Relaxed structures from a DFT study of SiFI adsorbed on Ni/Si-terminated NiSi(010) (axes b < a < c)

They can include metastable forms and reference structures, such as a clean host or a free molecule. Learned potentials proposed many of the starting structures, and made any amorphous part.

A slab (FINi40Si41), relaxed in rev-vdW-DF2 with the first 32 atoms held:
83
Lattice="11.2008 0 0 -5.6004 10.3126 0 0 0 22.5" pbc="T T F"
Ni 1.742 0.04 6
Ni 7.342 0.04 6
Si -0.473 0.931 6
Si 5.128 0.931 6
Ni 1.058 2.618 6
Ni 6.659 2.618 6
Si 3.273 3.509 6
Si 8.873 3.509 6
Ni 1.742 5.196 6
Ni 7.343 5.196 6
Si -0.473 6.087 6
Si 5.128 6.087 6
Ni 1.058 7.774 6
Ni 6.659 7.774 6
Si -2.328 8.666 6
Si 3.273 8.666 6
Si 2.328 1.647 7.682
Si 7.928 1.647 7.682
Ni -1.058 2.538 7.682
Ni 4.542 2.538 7.682
Si 0.473 4.225 7.682
Si 6.073 4.225 7.682
Ni -1.742 5.117 7.682
Ni 3.858 5.117 7.682
Si -3.273 6.803 7.682
Si 2.328 6.803 7.682
Ni -1.058 7.695 7.682
Ni 4.542 7.695 7.682
Si 0.473 9.382 7.682
Si 6.073 9.382 7.682
Ni -1.742 10.273 7.682
Ni 3.858 10.273 7.682
Si 5.161 0.955 9.31
Ni 1.036 2.622 9.342
Si 3.256 3.526 9.342
Si 8.857 3.513 9.345
Si -0.437 6.08 9.329
Ni 6.64 7.787 9.344
Si -2.381 8.671 9.31
Ni 7.372 0.044 9.357
Ni 1.72 0.052 9.361
Si -0.485 0.902 9.381
Ni 6.665 2.636 9.352
Ni 1.753 5.214 9.374
Ni 7.329 5.215 9.397
Si 5.128 6.1 9.356
Ni 1.086 7.789 9.37
Si 3.299 8.673 9.371
Ni -1.072 7.704 10.903
Ni -1.739 10.306 10.918
Si 7.947 1.607 11.042
Si 2.328 1.663 11.005
Ni -1.077 2.521 11.018
Ni 4.511 2.539 10.995
Si 0.438 4.211 11.019
Si 6.04 4.204 11.044
Ni -1.74 5.125 10.99
Ni 3.883 5.134 11.041
Si 0.428 9.416 10.983
Si 2.359 6.831 11.08
Si -3.258 6.857 11.055
Ni 4.546 7.687 11.063
Si 6.119 9.315 11.1
Ni 3.903 10.239 11.141
Ni 6.635 2.613 12.547
Ni 1.712 5.228 12.542
Ni 7.371 5.219 12.507
Ni 0.94 7.84 12.508
Ni 1.834 0.095 12.563
Ni 7.252 0.074 12.573
Ni 1.073 2.667 12.568
Si 3.189 3.501 12.641
Si 8.774 3.465 12.641
Si -0.427 6.059 12.617
Si -2.213 8.704 12.625
Si -0.324 0.934 12.651
Si 5.112 0.892 12.677
Si 5.271 6.074 12.7
Si 3.092 8.646 12.744
Ni 6.837 7.846 12.751
Si 4.097 7.24 14.34
I 6.165 8.449 15.267
F 3.261 6.731 15.624

A slab (FINi40Si41), relaxed in rev-vdW-DF2 with the first 32 atoms held:
83
Lattice="11.2008 0 0 -5.6004 10.3126 0 0 0 22.5" pbc="T T F"
Ni 1.742 0.04 6
Ni 7.342 0.04 6
Si -0.473 0.931 6
Si 5.128 0.931 6
Ni 1.058 2.618 6
Ni 6.659 2.618 6
Si 3.273 3.509 6
Si 8.873 3.509 6
Ni 1.742 5.196 6
Ni 7.343 5.196 6
Si -0.473 6.087 6
Si 5.128 6.087 6
Ni 1.058 7.774 6
Ni 6.659 7.774 6
Si -2.328 8.666 6
Si 3.273 8.666 6
Si 2.328 1.647 7.682
Si 7.928 1.647 7.682
Ni -1.058 2.538 7.682
Ni 4.542 2.538 7.682
Si 0.473 4.225 7.682
Si 6.073 4.225 7.682
Ni -1.742 5.117 7.682
Ni 3.858 5.117 7.682
Si -3.273 6.803 7.682
Si 2.328 6.803 7.682
Ni -1.058 7.695 7.682
Ni 4.542 7.695 7.682
Si 0.473 9.382 7.682
Si 6.073 9.382 7.682
Ni -1.742 10.273 7.682
Ni 3.858 10.273 7.682
Ni 1.739 0.051 9.35
Si -0.461 0.915 9.346
Si 8.823 3.496 9.327
Ni 1.767 5.2 9.346
Si -0.418 6.107 9.297
Ni 1.08 7.798 9.346
Si -2.346 8.688 9.322
Ni 7.355 0.057 9.366
Si 5.138 0.96 9.353
Ni 1.072 2.62 9.373
Ni 6.643 2.638 9.367
Si 3.287 3.505 9.367
Ni 7.317 5.202 9.385
Si 5.121 6.086 9.363
Ni 6.635 7.786 9.353
Si 3.29 8.662 9.374
Ni -1.726 5.141 10.882
Ni -1.077 2.518 10.955
Si 0.418 4.237 10.981
Ni 3.877 5.104 11.039
Si 2.336 6.776 11.05
Si -3.231 6.853 10.981
Ni -1.065 7.716 10.952
Si 0.481 9.369 11.015
Si 6.054 9.357 11.038
Ni -1.712 10.281 11.003
Ni 3.867 10.264 11.043
Si 2.339 1.629 11.054
Si 7.92 1.669 11.091
Ni 4.517 2.55 11.101
Si 6.074 4.194 11.12
Ni 4.52 7.667 11.109
Ni 0.983 2.659 12.51
Ni 1.615 5.24 12.546
Ni 7.476 5.273 12.487
Ni 1.751 0.043 12.562
Ni 7.351 0.044 12.572
Si 5.266 0.909 12.599
Si 8.92 3.536 12.614
Si -0.529 6.073 12.643
Ni 1.004 7.782 12.555
Ni 6.736 7.817 12.575
Si -0.392 0.884 12.66
Si 3.091 3.505 12.7
Si 5.302 6.071 12.724
Si -2.329 8.636 12.681
Si 3.152 8.605 12.699
Ni 6.75 2.678 12.772
Si 4.341 4.616 14.336
I 6.189 3.178 15.391
F 3.54 5.251 15.588

A slab (FINi40Si41), relaxed in rev-vdW-DF2 with the first 32 atoms held:
83
Lattice="11.2008 0 0 -5.6004 10.3126 0 0 0 22.5" pbc="T T F"
Ni 1.742 0.04 6
Ni 7.342 0.04 6
Si -0.473 0.931 6
Si 5.128 0.931 6
Ni 1.058 2.618 6
Ni 6.659 2.618 6
Si 3.273 3.509 6
Si 8.873 3.509 6
Ni 1.742 5.196 6
Ni 7.343 5.196 6
Si -0.473 6.087 6
Si 5.128 6.087 6
Ni 1.058 7.774 6
Ni 6.659 7.774 6
Si -2.328 8.666 6
Si 3.273 8.666 6
Si 2.328 1.647 7.682
Si 7.928 1.647 7.682
Ni -1.058 2.538 7.682
Ni 4.542 2.538 7.682
Si 0.473 4.225 7.682
Si 6.073 4.225 7.682
Ni -1.742 5.117 7.682
Ni 3.858 5.117 7.682
Si -3.273 6.803 7.682
Si 2.328 6.803 7.682
Ni -1.058 7.695 7.682
Ni 4.542 7.695 7.682
Si 0.473 9.382 7.682
Si 6.073 9.382 7.682
Ni -1.742 10.273 7.682
Ni 3.858 10.273 7.682
Si 5.161 0.938 9.333
Ni 1.04 2.624 9.323
Si 3.214 3.494 9.285
Ni 1.739 5.227 9.298
Si 5.17 6.113 9.308
Ni 1.74 0.025 9.373
Ni 7.344 0.07 9.406
Si -0.468 0.923 9.354
Ni 6.683 2.646 9.429
Si 8.878 3.513 9.366
Ni 7.36 5.201 9.353
Si -0.484 6.104 9.363
Ni 1.044 7.795 9.371
Ni 6.675 7.784 9.359
Si -2.333 8.619 9.378
Si 3.27 8.715 9.351
Ni 3.838 5.118 10.842
Ni 4.491 2.554 10.927
Si 2.306 1.681 11.019
Ni -1.016 2.555 10.997
Si 0.567 4.24 10.993
Si 6.016 4.322 11.047
Ni -1.689 5.071 11.033
Si 2.343 6.805 11
Ni 4.531 7.719 10.99
Ni -1.762 10.281 10.956
Ni 9.491 0.006 11.092
Si 8.01 1.746 11.131
Si -3.345 6.661 11.126
Ni -1.123 7.628 11.135
Si 0.412 9.348 11.051
Si 6.086 9.347 11.069
Ni 7.294 0.11 12.538
Ni 6.463 2.647 12.492
Ni 1.771 0.1 12.564
Si 5.101 0.885 12.637
Ni 1.9 5.229 12.578
Ni 1.075 7.779 12.565
Si -2.481 8.657 12.61
Si 3.168 8.652 12.636
Si -0.346 0.896 12.71
Ni 1.028 2.702 12.652
Si 3.267 3.425 12.66
Si -0.306 6.002 12.738
Si 4.823 6.079 12.691
Ni 6.556 7.737 12.67
Ni 6.986 5.216 12.887
Si -1.053 3.741 13.081
Si 7.97 3.384 13.891
I -3.498 6.664 14.868
F 7.889 3.049 15.471

A slab (FINi40Si41), relaxed in rev-vdW-DF2 with the first 32 atoms held:
83
Lattice="11.2008 0 0 -5.6004 10.3126 0 0 0 22.5" pbc="T T F"
Ni 1.742 0.04 6
Ni 7.342 0.04 6
Si -0.473 0.931 6
Si 5.128 0.931 6
Ni 1.058 2.618 6
Ni 6.659 2.618 6
Si 3.273 3.509 6
Si 8.873 3.509 6
Ni 1.742 5.196 6
Ni 7.343 5.196 6
Si -0.473 6.087 6
Si 5.128 6.087 6
Ni 1.058 7.774 6
Ni 6.659 7.774 6
Si -2.328 8.666 6
Si 3.273 8.666 6
Si 2.328 1.647 7.682
Si 7.928 1.647 7.682
Ni -1.058 2.538 7.682
Ni 4.542 2.538 7.682
Si 0.473 4.225 7.682
Si 6.073 4.225 7.682
Ni -1.742 5.117 7.682
Ni 3.858 5.117 7.682
Si -3.273 6.803 7.682
Si 2.328 6.803 7.682
Ni -1.058 7.695 7.682
Ni 4.542 7.695 7.682
Si 0.473 9.382 7.682
Si 6.073 9.382 7.682
Ni -1.742 10.273 7.682
Ni 3.858 10.273 7.682
Si 5.199 0.935 9.291
Si 3.24 3.545 9.316
Si -2.362 8.633 9.326
Ni 1.715 0.039 9.373
Ni 7.378 0.044 9.364
Si -0.49 0.942 9.368
Ni 1.028 2.631 9.362
Ni 6.685 2.642 9.353
Si 8.903 3.503 9.383
Ni 1.731 5.221 9.363
Ni 7.365 5.2 9.361
Si -0.472 6.08 9.357
Si 5.128 6.128 9.353
Ni 1.066 7.787 9.364
Ni 6.65 7.789 9.366
Si 3.296 8.673 9.383
Ni -1.723 10.255 10.844
Ni 4.542 2.554 10.892
Si 7.918 1.633 11.048
Si 2.401 1.674 10.96
Si 6.052 4.25 11.013
Ni 3.879 5.162 11.001
Si -3.247 6.777 11.038
Ni -1.064 7.673 11
Si 0.446 9.406 11.037
Ni -1.093 2.512 11.141
Si 0.463 4.2 11.053
Ni -1.711 5.094 11.083
Si 2.305 6.809 11.062
Ni 4.497 7.731 11.129
Si 6.096 9.353 11.095
Ni 3.891 10.29 11.106
Ni 1.94 0.083 12.494
Ni 6.508 2.604 12.535
Ni 1.212 2.672 12.549
Si -0.187 0.919 12.64
Si 4.972 0.889 12.62
Ni 1.78 5.194 12.562
Ni 7.319 5.205 12.576
Ni 0.982 7.823 12.591
Ni 6.727 7.784 12.594
Ni 7.205 0.155 12.734
Si 3.346 3.494 12.658
Si -0.366 6.025 12.71
Si 5.208 6.069 12.688
Si -2.31 8.602 12.679
Si 3.046 8.717 12.655
Si 8.767 3.49 12.778
Si 8.038 1.705 14.166
I 10.504 0.457 15.154
F 7.483 2.058 15.644
